Relaxed structures from a DFT study of interstitial W in In4AsP3 (P-43m)

They can include metastable forms and reference structures, such as a clean host or a free molecule. Learned potentials proposed many of the starting structures, and made any amorphous part.

A periodic cell (As12In48P36W, charge +2, atomic moments summing to 3 μB), relaxed in r2SCAN+rVV10:
97
Lattice="5.9341 11.8683 5.9341 5.9341 5.9341 -11.8683 -5.9341 11.8683 -5.9341" pbc="T T T"
P 0.018 14.821 -14.824
In 1.512 16.327 -13.402
As 5.917 5.948 -11.85
P 2.893 8.986 -11.867
P 2.993 14.879 -11.908
As 0.017 17.803 -11.868
P 2.977 20.762 -11.866
As 0.058 11.819 -11.83
P -2.963 14.822 -11.842
In 1.499 13.524 -10.396
In -1.506 16.318 -10.372
In 4.437 16.314 -10.359
In 1.515 19.314 -10.359
In 4.42 22.244 -10.389
In 4.635 10.367 -10.314
W 1.658 10.218 -10.175
P 2.989 11.915 -8.99
P 3.017 5.875 -8.866
P 6.001 8.854 -8.866
P -2.992 11.894 -8.891
P 5.917 14.808 -8.917
P -0.012 14.867 -8.887
P 2.973 17.804 -8.901
P 8.879 17.804 -8.904
P 5.907 20.749 -8.949
P 0.003 20.76 -8.898
P 2.977 23.735 -8.901
In 7.413 22.263 -7.612
In -1.494 13.373 -7.456
In 7.444 16.262 -7.462
In 4.423 19.321 -7.453
In 1.485 22.246 -7.462
In 4.442 7.436 -7.436
In 7.48 10.369 -7.432
In 4.455 13.432 -7.354
In 1.51 16.323 -7.435
In 4.413 25.255 -7.448
In 1.549 10.336 -7.297
As 5.92 17.771 -5.978
P 2.928 20.754 -5.974
As 0.036 5.935 -5.944
P 3.007 8.864 -5.89
P -2.981 8.952 -5.929
As 5.94 11.847 -5.932
As 0.004 11.877 -5.928
P -2.944 14.828 -5.944
P 8.901 14.822 -5.944
P 2.943 14.856 -5.908
As -0.002 17.807 -5.928
In 4.288 22.238 -4.458
In 1.506 7.429 -4.394
In -1.489 10.358 -4.41
In 4.442 10.369 -4.397
In -4.384 13.361 -4.448
In 1.51 13.378 -4.401
In 7.447 13.375 -4.43
In -1.498 16.294 -4.43
In 4.432 16.301 -4.413
In 10.377 16.252 -4.439
In 7.426 19.112 -4.373
In 1.492 19.316 -4.424
P -0.023 2.988 -2.958
P 2.984 5.935 -2.96
P -2.938 5.97 -3.014
P 0.01 8.897 -2.957
P -2.938 11.877 -2.973
P 2.97 11.866 -2.961
P 0.009 14.846 -2.963
P 5.936 14.827 -2.974
P -2.956 17.798 -2.973
P 2.986 17.834 -2.972
P -0.006 20.779 -2.969
P 5.894 20.759 -3.04
In 1.539 4.412 -1.523
In -1.506 7.445 -1.51
In 4.431 7.452 -1.494
In 1.515 10.361 -1.502
In -1.489 13.386 -1.504
In 4.426 13.378 -1.51
In 1.519 16.311 -1.517
In 7.445 16.253 -1.503
In -1.501 19.309 -1.518
In 1.475 22.25 -1.516
In 4.377 19.291 -1.422
As 0.042 5.945 -0.04
P 2.969 8.907 0.008
As 0.007 11.865 -0.007
As 5.928 11.872 -0.003
P 2.972 14.845 -0.014
As 0.007 17.807 -0.013
In 1.526 7.438 1.506
In 4.426 10.372 1.506
In 1.515 13.376 1.476
In 7.407 13.383 1.51
In 4.431 16.302 1.475
In 1.501 19.322 1.48
In 4.428 13.352 4.4

A periodic cell (As12In48P36W, charge +2, atomic moments summing to 2.9 μB), relaxed in r2SCAN+rVV10:
97
Lattice="5.9341 11.8683 5.9341 5.9341 5.9341 -11.8683 -5.9341 11.8683 -5.9341" pbc="T T T"
P 0.018 14.821 -14.824
In 1.512 16.327 -13.402
As 5.917 5.948 -11.85
P 2.893 8.986 -11.867
P 2.993 14.879 -11.908
As 0.017 17.803 -11.868
P 2.977 20.762 -11.866
As 0.058 11.819 -11.83
P -2.963 14.822 -11.842
In 1.499 13.524 -10.396
In -1.506 16.318 -10.372
In 4.437 16.314 -10.359
In 1.515 19.314 -10.359
In 4.42 22.244 -10.389
In 4.635 10.367 -10.314
W 1.658 10.218 -10.175
P 2.989 11.915 -8.99
P 3.017 5.875 -8.866
P 6.001 8.854 -8.866
P -2.992 11.894 -8.891
P 5.917 14.808 -8.917
P -0.012 14.867 -8.887
P 2.973 17.804 -8.901
P 8.879 17.804 -8.904
P 5.907 20.749 -8.949
P 0.003 20.76 -8.898
P 2.977 23.735 -8.901
In 7.413 22.263 -7.612
In -1.494 13.373 -7.456
In 7.444 16.262 -7.462
In 4.423 19.321 -7.453
In 1.485 22.246 -7.462
In 4.442 7.436 -7.436
In 7.48 10.369 -7.432
In 4.455 13.432 -7.354
In 1.51 16.323 -7.435
In 4.413 25.255 -7.448
In 1.549 10.336 -7.297
As 5.92 17.771 -5.978
P 2.928 20.754 -5.974
As 0.036 5.935 -5.944
P 3.007 8.864 -5.89
P -2.981 8.952 -5.929
As 5.94 11.847 -5.932
As 0.004 11.877 -5.928
P -2.944 14.828 -5.944
P 8.901 14.822 -5.944
P 2.943 14.856 -5.908
As -0.002 17.807 -5.928
In 4.288 22.238 -4.458
In 1.506 7.429 -4.394
In -1.489 10.358 -4.41
In 4.442 10.369 -4.397
In -4.384 13.361 -4.448
In 1.51 13.378 -4.401
In 7.447 13.375 -4.43
In -1.498 16.294 -4.43
In 4.432 16.301 -4.413
In 10.377 16.252 -4.439
In 7.426 19.112 -4.373
In 1.492 19.316 -4.424
P -0.023 2.988 -2.958
P 2.984 5.935 -2.96
P -2.938 5.97 -3.014
P 0.01 8.897 -2.957
P -2.938 11.877 -2.973
P 2.97 11.866 -2.961
P 0.009 14.846 -2.963
P 5.936 14.827 -2.974
P -2.956 17.798 -2.973
P 2.986 17.834 -2.972
P -0.006 20.779 -2.969
P 5.894 20.759 -3.04
In 1.539 4.412 -1.523
In -1.506 7.445 -1.51
In 4.431 7.452 -1.494
In 1.515 10.361 -1.502
In -1.489 13.386 -1.504
In 4.426 13.378 -1.51
In 1.519 16.311 -1.517
In 7.445 16.253 -1.503
In -1.501 19.309 -1.518
In 1.475 22.25 -1.516
In 4.377 19.291 -1.422
As 0.042 5.945 -0.04
P 2.969 8.907 0.008
As 0.007 11.865 -0.007
As 5.928 11.872 -0.003
P 2.972 14.845 -0.014
As 0.007 17.807 -0.013
In 1.526 7.438 1.506
In 4.426 10.372 1.506
In 1.515 13.376 1.476
In 7.407 13.383 1.51
In 4.431 16.302 1.475
In 1.501 19.322 1.48
In 4.428 13.352 4.4

A periodic cell (As6In24P18W, charge +2, atomic moments summing to 2.9 μB), relaxed in r2SCAN+rVV10:
49
Lattice="-5.9341 -5.9341 5.9341 -5.9341 5.9341 5.9341 -5.9341 0 -11.8683" pbc="T T T"
In -7.512 1.515 -7.494
P -8.878 -3.031 -5.967
As -5.962 0.056 -5.994
P -8.963 2.961 -6.002
In -10.412 1.537 -4.479
In -10.6 -4.403 -4.419
In -7.472 -1.31 -4.398
P -11.966 -2.895 -2.963
P -5.933 -2.933 -3.047
P -3.01 -0.009 -3.011
P -8.984 0.075 -2.957
P -11.863 3.037 -3.028
In -13.383 1.51 -1.695
In -10.392 -1.489 -1.541
In -7.452 1.529 -1.532
In -10.404 4.415 -1.468
In -7.494 -4.347 -1.391
In -4.386 -1.461 -1.446
As -0.072 0.009 -0.07
P -8.979 -2.906 0.029
As -5.987 -0.002 -0.026
As -11.947 0.074 0.005
P -8.879 3 -0.031
In -13.4 -1.621 1.446
In -10.403 -4.425 1.504
In -7.454 -1.495 1.515
In -1.553 -1.49 1.458
In -10.266 1.514 1.473
In -4.466 1.511 1.475
In -7.449 4.441 1.506
W -13.555 1.664 1.646
P -5.967 -2.983 2.946
P -14.883 -0.012 2.852
P -3 -0.005 2.923
P -5.952 2.973 2.939
P -11.883 -2.957 2.954
P -8.907 0.005 2.966
In -7.514 -4.407 4.381
In -10.392 -1.483 4.399
In -4.484 -1.481 4.364
In -7.436 1.514 4.4
P -8.962 -2.966 5.892
As -11.908 0.007 5.901
As -5.955 -0.008 5.917
P -8.908 2.934 5.916
In -7.514 -1.494 7.372
In -10.407 1.523 7.405
P -8.961 -0.004 8.837
In -10.398 -1.481 10.324

A periodic cell (As6In24P18W, charge +5, net moment 1 μB), relaxed in HSE06:
49
Lattice="-5.9341 -5.9341 5.9341 -5.9341 5.9341 5.9341 -5.9341 0 -11.8683" pbc="T T T"
In -7.54 1.5 -7.425
As -5.926 0.075 -5.959
As -11.876 -0.02 -5.87
P -8.968 2.973 -5.944
P -8.847 -3.057 -5.808
In -10.698 -4.395 -4.388
In -7.438 -1.281 -4.369
In -10.38 1.513 -4.435
P -2.967 -0.006 -3
P -11.871 3.004 -3.011
P -12.007 -2.889 -2.885
P -8.951 0.077 -2.902
In -13.362 1.466 -1.698
In -10.293 -1.59 -1.586
In -7.38 1.51 -1.5
In -4.276 -1.403 -1.383
In -7.43 -4.342 -1.27
In -10.501 4.277 -1.349
As -5.947 -0.025 0
As -0.076 -0.015 -0.036
P -8.777 3.038 -0.034
P -8.959 -2.898 0.083
As -11.886 0.146 0.135
In -13.351 -1.697 1.466
In -1.564 -1.492 1.492
W -13.495 1.495 1.502
In -10.038 1.537 1.527
In -4.444 1.516 1.501
In -10.366 -4.426 1.551
In -7.406 -1.493 1.55
In -7.372 4.465 1.552
P -11.966 2.817 2.802
P -14.786 0.129 2.884
P -11.838 -2.956 2.993
P -5.958 -3.016 2.976
P -8.824 -0.017 3.035
P -2.981 -0.003 2.959
P -5.918 2.967 2.976
In -4.598 -1.38 4.29
In -7.513 -4.403 4.434
In -10.35 -1.481 4.429
In -4.461 4.446 4.426
In -7.372 1.518 4.451
P -8.947 -2.963 5.931
As -11.832 0.006 5.947
P -8.883 2.92 5.934
In -7.531 -1.492 7.415
In -10.367 1.542 7.442
P -8.965 -0.004 8.889

A periodic cell (As6In24P18W, charge +4, net moment 2 μB), relaxed in HSE06:
49
Lattice="-5.9341 -5.9341 5.9341 -5.9341 5.9341 5.9341 -5.9341 0 -11.8683" pbc="T T T"
In -7.51 1.509 -7.427
As -5.903 0.061 -5.975
P -8.822 -3.063 -5.851
As -11.865 -0.022 -5.891
P -8.949 2.976 -5.942
In -10.645 -4.354 -4.409
In -7.44 -1.31 -4.414
In -10.369 1.51 -4.445
P -2.979 -0.01 -2.995
P -11.86 3.003 -3.03
P -11.982 -2.882 -2.898
P -8.929 0.064 -2.927
P -5.924 2.971 -2.927
In -13.382 1.501 -1.707
In -10.311 -1.538 -1.57
In -7.404 1.505 -1.487
In -4.315 -1.434 -1.407
In -10.445 4.322 -1.429
In -7.482 -4.358 -1.248
As -5.949 -0.025 0.006
As -0.055 0 -0.027
P -8.824 3.014 -0.02
P -8.972 -2.873 0.099
As -11.899 0.111 0.059
In -13.317 -1.664 1.451
In -1.549 -1.483 1.49
In -10.122 1.509 1.52
In -4.444 1.508 1.513
In -7.399 4.443 1.547
In -10.379 -4.42 1.553
In -7.412 -1.483 1.567
W -13.46 1.492 1.569
P -14.811 0.126 2.938
P -11.954 2.854 2.866
P -5.955 -3.01 2.985
P -8.853 -0.01 3.036
P -2.971 -0.004 2.971
P -5.923 2.966 2.982
In -4.541 -1.429 4.33
In -7.509 -4.414 4.434
In -10.362 -1.488 4.44
In -7.388 1.515 4.451
P -8.944 -2.97 5.938
P -8.889 2.93 5.939
As -11.852 0.003 5.96
In -7.516 -1.491 7.41
In -10.373 1.534 7.446
P -8.959 -0.011 8.877
In -10.386 -1.489 10.361

A periodic cell (As6In24P18W, charge +3, net moment 3 μB), relaxed in HSE06:
49
Lattice="-5.9341 -5.9341 5.9341 -5.9341 5.9341 5.9341 -5.9341 0 -11.8683" pbc="T T T"
In -7.499 1.505 -7.444
P -8.932 2.959 -5.958
P -8.83 -3.046 -5.932
As -11.882 -0.007 -5.892
As -5.927 0.051 -5.95
In -10.604 -4.369 -4.387
In -7.476 -1.302 -4.376
In -10.367 1.524 -4.449
P -2.96 -0.006 -2.984
P -11.851 3.007 -3.017
P -11.955 -2.897 -2.905
P -8.954 0.072 -2.91
P -5.902 2.953 -2.939
In -13.349 1.48 -1.666
In -10.375 -1.487 -1.506
In -7.408 1.523 -1.496
In -4.331 -1.403 -1.401
In -10.438 4.356 -1.428
In -7.49 -4.378 -1.286
As -5.96 -0.004 0.023
As -0.033 -0.005 -0.017
P -8.843 3.008 -0.019
P -8.965 -2.896 0.07
As -11.925 0.068 0.051
In -10.36 -4.429 1.543
In -13.332 -1.662 1.472
In -1.539 -1.501 1.49
In -10.193 1.475 1.469
In -4.438 1.518 1.517
In -7.409 4.429 1.541
In -7.425 -1.507 1.554
W -13.546 1.664 1.678
P -14.766 -0.005 2.889
P -11.873 2.884 2.892
P -5.939 -2.999 2.986
P -8.864 -0.005 3.003
P -2.969 -0.012 2.959
P -5.923 2.969 2.982
In -7.479 -4.413 4.438
In -10.356 -1.488 4.427
In -4.528 -1.423 4.353
In -7.41 1.516 4.435
P -8.936 -2.971 5.93
P -8.904 2.938 5.931
As -11.86 -0.006 5.951
In -7.502 -1.507 7.416
In -10.371 1.521 7.444
P -8.938 -0.009 8.876
In -10.369 -1.491 10.36

A periodic cell (As6In24P18W, charge +2, net moment 4 μB), relaxed in HSE06:
49
Lattice="-5.9341 -5.9341 5.9341 -5.9341 5.9341 5.9341 -5.9341 0 -11.8683" pbc="T T T"
P -8.833 -0.085 -8.897
In -10.311 -1.576 -7.465
In -7.409 1.467 -7.461
In -10.294 4.394 -7.323
P -8.884 -3.028 -5.953
As -5.928 -0.064 -5.969
P -8.865 2.883 -5.931
As -11.863 5.91 -5.938
In -7.418 -1.563 -4.451
In -4.434 1.46 -4.485
In -10.306 -4.49 -4.44
In -13.181 -1.534 -4.403
In -10.326 1.431 -4.428
P -11.797 -3.046 -2.966
P -8.861 -0.059 -2.989
P -2.984 0 -2.98
P -11.857 2.896 -3.023
P -5.94 2.906 -3.032
In -4.432 -1.552 -1.576
In -10.381 4.382 -1.564
In -10.292 -1.566 -1.531
In -13.288 1.499 -1.466
In -7.431 1.482 -1.545
As -5.946 -0.069 -0.075
P -8.935 2.91 -0.077
P -8.869 -3.037 -0.016
As -11.839 -0.096 -0.038
In -10.367 1.462 1.446
In -7.587 4.41 1.433
In -13.367 -1.55 1.48
In -7.434 -1.547 1.457
In -4.4 1.258 1.49
P -5.951 2.938 2.83
P -5.929 -2.965 2.942
P -14.811 -0.069 2.949
P -8.855 0.002 2.895
P -11.848 2.897 2.928
In -10.362 -1.523 4.241
In -7.378 -4.476 4.36
In -13.369 1.464 4.382
In -7.458 1.456 4.444
P -8.959 -2.973 5.891
As -11.811 -0.094 5.934
As -5.876 -0.032 5.87
P -8.883 2.971 5.873
In -10.36 1.584 7.387
In -7.413 4.362 7.411
W -10.205 -1.703 7.565
P -8.89 0 8.828

A periodic cell (As6In24P18W, charge +1, net moment 5 μB), relaxed in HSE06:
49
Lattice="-5.9341 -5.9341 5.9341 -5.9341 5.9341 5.9341 -5.9341 0 -11.8683" pbc="T T T"
In -7.46 1.498 -7.451
P -8.898 -2.984 -5.962
As -5.913 0.021 -5.965
P -8.917 2.953 -5.956
As -11.862 -0.024 -5.926
In -10.49 -4.413 -4.423
In -7.443 -1.387 -4.422
In -10.368 1.507 -4.447
P -8.914 0.039 -2.95
P -2.959 -0.006 -2.98
P -11.854 2.978 -2.998
P -5.915 2.953 -2.96
P -11.91 -2.941 -2.95
In -13.371 1.5 -1.608
In -10.334 -1.528 -1.537
In -4.376 -1.488 -1.471
In -7.413 1.505 -1.5
In -10.369 4.389 -1.492
In -7.445 -4.403 -1.389
P -8.922 -2.94 0.038
As -11.871 0.015 0.011
As -5.933 -0.017 0.003
P -8.858 2.978 -0.014
In -10.359 -4.439 1.517
In -13.375 -1.596 1.502
In -7.421 -1.509 1.527
In -10.247 1.501 1.507
In -4.429 1.503 1.502
In -7.422 4.426 1.52
W -13.456 1.622 1.608
P -5.933 -2.992 2.961
P -14.835 -0.005 2.953
P -8.87 -0.016 2.989
P -2.962 -0.006 2.95
P -11.822 2.963 2.961
P -5.927 2.958 2.968
In -7.453 -4.426 4.417
In -10.355 -1.508 4.42
In -4.448 -1.491 4.386
In -7.413 1.5 4.435
In -4.43 4.427 4.42
P -8.911 -2.979 5.923
As -11.853 -0.018 5.938
P -8.887 2.937 5.939
As -5.957 5.918 5.911
In -7.467 -1.513 7.419
In -10.361 1.502 7.437
In -7.451 4.423 7.43
P -8.916 -0.021 8.881

A periodic cell (As6In24P18W), relaxed in HSE06:
49
Lattice="-5.9341 -5.9341 5.9341 -5.9341 5.9341 5.9341 -5.9341 0 -11.8683" pbc="T T T"
P -8.743 -0.256 -8.806
In -10.372 -1.598 -7.377
In -7.374 1.403 -7.429
In -10.171 4.145 -7.416
P -8.866 -3.078 -5.962
As -11.926 -0.134 -5.872
As -5.886 -0.094 -5.927
P -8.835 2.76 -5.833
In -10.286 -4.569 -4.483
In -7.437 -1.587 -4.447
In -10.355 1.328 -4.379
In -13.273 -1.789 -4.228
P -3.017 0.1 -2.973
P -11.896 2.842 -3.043
P -5.97 2.947 -3.044
P -11.669 -3.147 -2.891
P -8.809 -0.067 -2.924
In -4.449 -1.463 -1.58
In -13.43 1.369 -1.614
In -10.435 4.36 -1.629
In -10.248 -1.574 -1.48
In -7.343 1.487 -1.467
As -11.888 -0.087 -0.08
P -8.974 2.934 -0.149
P -8.815 -3.013 0.018
As -5.785 0.055 0.071
In -10.421 1.532 1.383
In -7.714 4.497 1.391
In -10.378 -4.405 1.459
In -13.389 -1.558 1.468
In -7.414 -1.435 1.459
In -4.137 1.369 1.725
P -6.114 3.105 2.705
P -8.87 0.133 2.817
P -6.01 -2.901 2.977
P -14.808 -0.085 2.958
P -11.863 2.921 2.954
In -10.383 -1.393 4.126
In -13.331 1.421 4.427
In -7.341 1.487 4.383
In -7.411 -4.438 4.464
P -9.052 -2.802 5.691
P -8.87 3.005 5.767
As -5.828 5.816 5.826
As -11.797 -0.102 5.963
In -10.457 1.758 7.3
In -7.368 4.329 7.326
W -10.035 -1.876 7.684
P -9.112 0.141 8.638

A periodic cell (As6In24P18W, charge +6), relaxed in HSE06:
49
Lattice="-5.9341 -5.9341 5.9341 -5.9341 5.9341 5.9341 -5.9341 0 -11.8683" pbc="T T T"
In -7.512 1.495 -7.457
As -5.894 0.087 -5.982
P -8.947 2.955 -5.974
As -11.879 -0.024 -5.895
P -8.764 -3.1 -5.798
In -10.362 1.492 -4.477
In -10.646 -4.411 -4.426
In -7.441 -1.254 -4.426
In -4.423 1.493 -4.362
P -2.933 -0.002 -2.997
P -11.837 2.989 -3.042
P -11.971 -2.914 -2.928
P -8.939 0.071 -2.923
P -5.896 2.954 -2.921
In -13.39 1.497 -1.771
In -10.218 -1.669 -1.669
In -7.383 1.49 -1.493
In -4.186 -1.317 -1.295
In -10.548 4.201 -1.3
In -7.445 -4.408 -1.227
As -5.951 -0.021 0.019
P -8.802 2.994 -0.01
P -8.962 -2.919 0.082
As -11.943 0.086 0.074
In -13.368 -1.763 1.499
In -7.418 -1.503 1.538
In -1.528 -1.496 1.48
W -13.358 1.477 1.489
In -10.089 1.497 1.525
In -4.43 1.527 1.493
In -7.376 4.433 1.562
P -14.705 0.14 2.838
P -12.008 2.833 2.833
P -5.953 -3.017 2.949
P -2.949 -0.001 2.928
P -8.846 -0.025 3.026
P -5.906 2.955 2.974
In -4.641 -1.315 4.198
In -7.472 -4.397 4.431
In -10.337 -1.5 4.431
In -7.378 1.521 4.432
P -8.928 -2.976 5.917
P -8.861 2.913 5.941
As -5.972 5.904 5.876
As -11.817 -0.035 5.961
In -7.511 -1.508 7.389
In -10.364 1.536 7.428
P -8.959 -0.028 8.858
In -10.375 -1.503 10.34

A periodic cell (As6In24P18W, charge -1, net moment 1 μB), relaxed in HSE06:
49
Lattice="-5.9341 -5.9341 5.9341 -5.9341 5.9341 5.9341 -5.9341 0 -11.8683" pbc="T T T"
In -10.308 -1.623 -7.386
In -7.458 1.386 -7.433
P -8.629 -3.057 -6.134
P -8.909 2.912 -6.036
As -11.799 -5.823 -5.863
As -11.832 -0.064 -5.928
As -6.037 -0.108 -5.827
In -10.37 1.556 -4.49
In -4.431 1.383 -4.413
In -10.376 -4.227 -4.239
In -7.699 -1.446 -4.146
P -11.806 3.039 -3.071
P -2.938 -0.07 -2.957
P -5.846 2.898 -2.974
P -12.009 -2.901 -2.873
P -9.042 0.188 -2.822
In -13.311 1.46 -1.803
In -4.455 -1.615 -1.577
In -16.3 -1.45 -1.486
In -7.373 1.556 -1.486
In -10.376 4.504 -1.514
In -7.712 -4.175 -1.434
In -10.486 -1.415 -1.414
P -8.803 3.054 -0.076
As -5.922 -0.061 -0.03
As -12 0.151 0.12
P -9.048 -2.837 0.185
In -1.492 -1.469 1.448
In -10.05 1.436 1.407
In -13.347 -1.727 1.473
In -4.422 1.471 1.498
In -7.365 4.468 1.476
In -7.353 -1.549 1.575
W -13.641 1.806 1.823
P -11.64 2.759 2.765
P -14.662 -0.191 2.908
P -5.883 -3.046 2.97
P -8.777 -0.055 3.011
P -2.993 -0.069 2.952
P -5.898 2.979 2.956
In -7.443 -4.461 4.419
In -10.412 -1.441 4.4
In -7.37 1.504 4.439
As -11.965 0.122 5.822
P -8.958 -2.991 5.869
P -8.863 2.953 5.909
In -7.502 -1.563 7.37
In -10.365 1.478 7.36
P -8.941 -0.065 8.788

A periodic cell (As6In24P18W, charge +4), relaxed in HSE06:
49
Lattice="-5.9341 -5.9341 5.9341 -5.9341 5.9341 5.9341 -5.9341 0 -11.8683" pbc="T T T"
In -7.557 1.474 -7.389
As -5.986 0.016 -5.907
P -8.972 2.978 -5.924
P -8.948 -3.053 -5.819
As -11.844 -0.017 -5.835
In -10.77 -4.391 -4.362
In -10.361 1.524 -4.376
In -7.463 -1.388 -4.278
P -2.995 -0.024 -3.019
P -11.916 2.968 -2.963
P -8.946 0.063 -2.856
P -12.041 -2.883 -2.842
In -13.355 1.392 -1.589
In -10.391 -1.511 -1.497
In -4.363 -1.485 -1.475
In -7.331 1.534 -1.545
In -7.432 -4.262 -1.382
In -10.513 4.277 -1.338
P -8.68 3.101 -0.096
As -5.931 -0.032 -0.028
As -0.107 -0.028 -0.029
P -8.951 -2.882 0.058
As -11.776 0.278 0.272
In -13.342 -1.596 1.404
In -10.366 -4.429 1.502
In -7.37 -1.523 1.538
In -1.58 -1.518 1.506
W -13.657 1.495 1.509
In -4.439 1.513 1.487
In -9.817 1.571 1.52
In -7.331 4.526 1.521
P -11.861 2.693 2.668
P -11.83 -2.921 2.922
P -14.875 0.108 2.907
P -5.944 -3.048 2.979
P -2.997 -0.01 2.963
P -5.916 2.979 2.959
P -8.723 -0.044 3.057
In -4.597 -1.407 4.314
In -7.544 -4.425 4.423
In -10.36 -1.451 4.392
In -4.462 4.442 4.431
In -7.328 1.518 4.479
P -8.959 -2.95 5.911
As -11.839 0.076 5.888
P -8.89 2.927 5.907
In -7.536 -1.499 7.416
In -10.34 1.53 7.431
P -8.952 -0.012 8.902

A periodic cell (As6In24P18W, charge +2, net moment 2 μB), relaxed in HSE06:
49
Lattice="-5.9341 -5.9341 5.9341 -5.9341 5.9341 5.9341 -5.9341 0 -11.8683" pbc="T T T"
As -5.945 0.004 -11.825
P -8.754 -0.227 -8.828
In -7.397 1.445 -7.463
In -10.331 -1.651 -7.447
In -10.402 4.355 -7.285
P -8.868 -3.078 -5.955
As -5.914 -0.059 -5.955
As -11.748 0.002 -6.016
P -8.864 2.89 -5.956
In -13.131 -1.549 -4.497
In -10.301 -4.478 -4.407
In -7.412 -1.572 -4.45
In -10.258 1.427 -4.412
P -11.806 -3.027 -2.964
P -8.814 -0.058 -2.954
P -3.084 0.061 -2.96
P -11.857 2.836 -3.034
P -5.97 2.945 -3.024
In -10.41 4.371 -1.578
In -10.282 -1.557 -1.525
In -4.456 -1.536 -1.527
In -13.315 1.423 -1.508
In -7.374 1.482 -1.48
P -8.936 2.942 -0.094
P -8.852 -3.024 -0.019
As -11.845 -0.098 -0.034
As -5.843 0.009 0.045
In -10.404 -4.405 1.447
In -7.403 -1.534 1.447
In -10.394 1.533 1.413
In -13.397 -1.537 1.475
In -7.698 4.5 1.457
In -4.214 1.283 1.666
P -8.861 0.058 2.797
P -5.955 -3.006 2.947
P -6.1 3.159 2.906
P -14.827 -0.071 2.964
P -11.865 2.907 2.96
In -10.369 -1.421 4.147
In -7.425 -4.51 4.379
In -13.356 1.431 4.413
In -7.428 1.416 4.369
P -8.861 -2.751 5.705
P -8.87 2.921 5.831
As -11.812 -0.141 5.957
In -10.382 1.564 7.358
In -7.395 4.285 7.376
W -10.166 -1.956 7.545
P -9.005 -0.142 8.742

A periodic cell (As6In24P18W, charge +2), relaxed in HSE06:
49
Lattice="-5.9341 -5.9341 5.9341 -5.9341 5.9341 5.9341 -5.9341 0 -11.8683" pbc="T T T"
As -5.953 -0.014 -11.827
P -8.784 -0.182 -8.848
In -10.318 -1.644 -7.461
In -7.394 1.419 -7.441
In -10.443 4.298 -7.285
As -11.777 -0.044 -6.009
P -8.905 2.838 -5.954
P -8.865 -3.059 -5.935
As -5.913 -0.094 -5.945
In -13.142 -1.622 -4.487
In -10.292 -4.504 -4.412
In -7.405 -1.593 -4.409
In -10.278 1.367 -4.401
P -11.87 2.848 -3.075
P -6.018 2.938 -3.098
P -11.783 -3.068 -2.946
P -8.796 -0.064 -2.927
P -3.11 0.114 -2.898
In -10.442 4.37 -1.629
In -10.251 -1.592 -1.522
In -4.451 -1.528 -1.486
In -13.262 1.489 -1.466
In -7.349 1.495 -1.465
P -8.994 2.935 -0.15
P -8.805 -3.057 0.003
As -11.835 -0.122 -0.043
As -5.795 0.065 0.076
In -10.412 -4.418 1.442
In -13.443 -1.553 1.418
In -7.342 -1.524 1.441
In -10.383 1.513 1.393
In -7.865 4.517 1.445
In -4.194 1.441 1.685
P -6.127 3.253 2.749
P -8.788 0.104 2.762
P -5.93 -3.039 2.949
P -14.805 -0.086 2.964
P -11.829 2.874 2.995
In -10.353 -1.424 3.972
In -7.339 1.488 4.341
In -13.327 1.388 4.426
In -7.455 -4.429 4.467
P -9.022 -2.669 5.706
P -8.879 2.881 5.847
As -11.747 -0.363 6.002
In -10.432 1.48 7.311
In -7.444 4.299 7.374
W -10.103 -1.746 7.637
P -8.905 -0.115 8.861

A periodic cell (As6In24P18W, net moment 2 μB), relaxed in HSE06:
49
Lattice="-5.9341 -5.9341 5.9341 -5.9341 5.9341 5.9341 -5.9341 0 -11.8683" pbc="T T T"
In -7.42 1.45 -7.478
In -10.263 -1.582 -7.373
P -8.725 -3.18 -5.958
P -8.9 2.921 -6.033
As -6.047 -0.067 -5.87
As -11.817 -0.043 -5.93
In -10.372 1.571 -4.468
In -10.486 -4.426 -4.442
In -4.504 1.432 -4.394
In -7.635 -1.45 -4.206
P -11.896 -2.947 -2.968
P -2.981 -0.024 -2.971
P -11.807 3.051 -3.007
P -9.004 0.149 -2.868
In -13.326 1.46 -1.734
In -4.382 -1.56 -1.484
In -10.381 -1.502 -1.478
In -7.38 1.537 -1.503
In -7.6 -4.193 -1.351
In -10.349 4.471 -1.432
As -5.934 -0.05 -0.015
As -11.923 0.07 0.015
P -8.801 3.006 -0.046
P -9.018 -2.866 0.206
In -13.387 -1.617 1.434
In -10.144 1.448 1.42
In -4.427 1.472 1.492
In -7.411 4.455 1.515
In -7.375 -1.51 1.602
W -13.454 1.716 1.951
P -11.589 3.028 2.703
P -14.918 -0.111 2.764
P -5.921 2.954 2.945
P -11.858 -2.957 2.961
P -5.866 -2.997 3.002
P -8.842 -0.023 3.017
P -2.966 -0.043 2.954
In -7.479 -4.418 4.376
In -10.412 -1.454 4.429
In -7.383 1.494 4.439
As -5.969 -5.928 5.86
P -8.944 -2.981 5.889
As -11.945 0.08 5.895
P -8.855 2.925 5.948
In -7.458 -1.551 7.373
In -10.367 1.483 7.41
In -7.427 4.441 7.413
P -8.916 -0.064 8.806
In -10.357 -1.507 10.327

A periodic cell (As6In24P18W, charge +1, net moment 1 μB), relaxed in HSE06:
49
Lattice="-5.9341 -5.9341 5.9341 -5.9341 5.9341 5.9341 -5.9341 0 -11.8683" pbc="T T T"
In -7.422 1.429 -7.457
In -10.289 -1.518 -7.373
P -8.776 -3.207 -5.986
P -8.912 2.911 -6.041
As -11.846 -0.028 -5.915
As -6.036 -0.072 -5.829
In -10.518 -4.466 -4.468
In -10.389 1.577 -4.472
In -4.487 1.442 -4.375
In -7.653 -1.401 -4.141
P -11.884 -2.981 -2.952
P -2.963 -0.025 -2.979
P -11.825 3.057 -3.01
P -9.043 0.185 -2.833
In -13.326 1.441 -1.737
In -10.417 -1.485 -1.464
In -4.388 -1.54 -1.509
In -7.374 1.555 -1.494
In -10.377 4.481 -1.443
In -7.644 -4.125 -1.34
P -8.8 3.042 -0.061
As -5.937 -0.056 -0.025
As -11.947 0.083 0.049
P -9.041 -2.825 0.228
In -13.377 -1.667 1.422
In -10.061 1.393 1.37
In -4.427 1.471 1.479
In -7.388 4.474 1.495
In -7.328 -1.534 1.615
W -13.497 1.839 1.91
P -14.79 -0.064 2.782
P -11.548 2.798 2.795
P -5.915 2.959 2.925
P -11.845 -2.958 2.971
P -5.825 -3.017 3.023
P -8.799 -0.047 3.008
P -2.964 -0.039 2.952
In -7.472 -4.414 4.386
In -10.402 -1.436 4.423
In -7.383 1.509 4.422
P -8.947 -2.978 5.885
As -11.966 0.114 5.852
P -8.879 2.928 5.919
As -5.984 5.898 5.858
In -7.449 -1.581 7.382
In -10.365 1.471 7.386
In -7.464 4.42 7.407
P -8.905 -0.069 8.79
In -10.348 -1.509 10.306
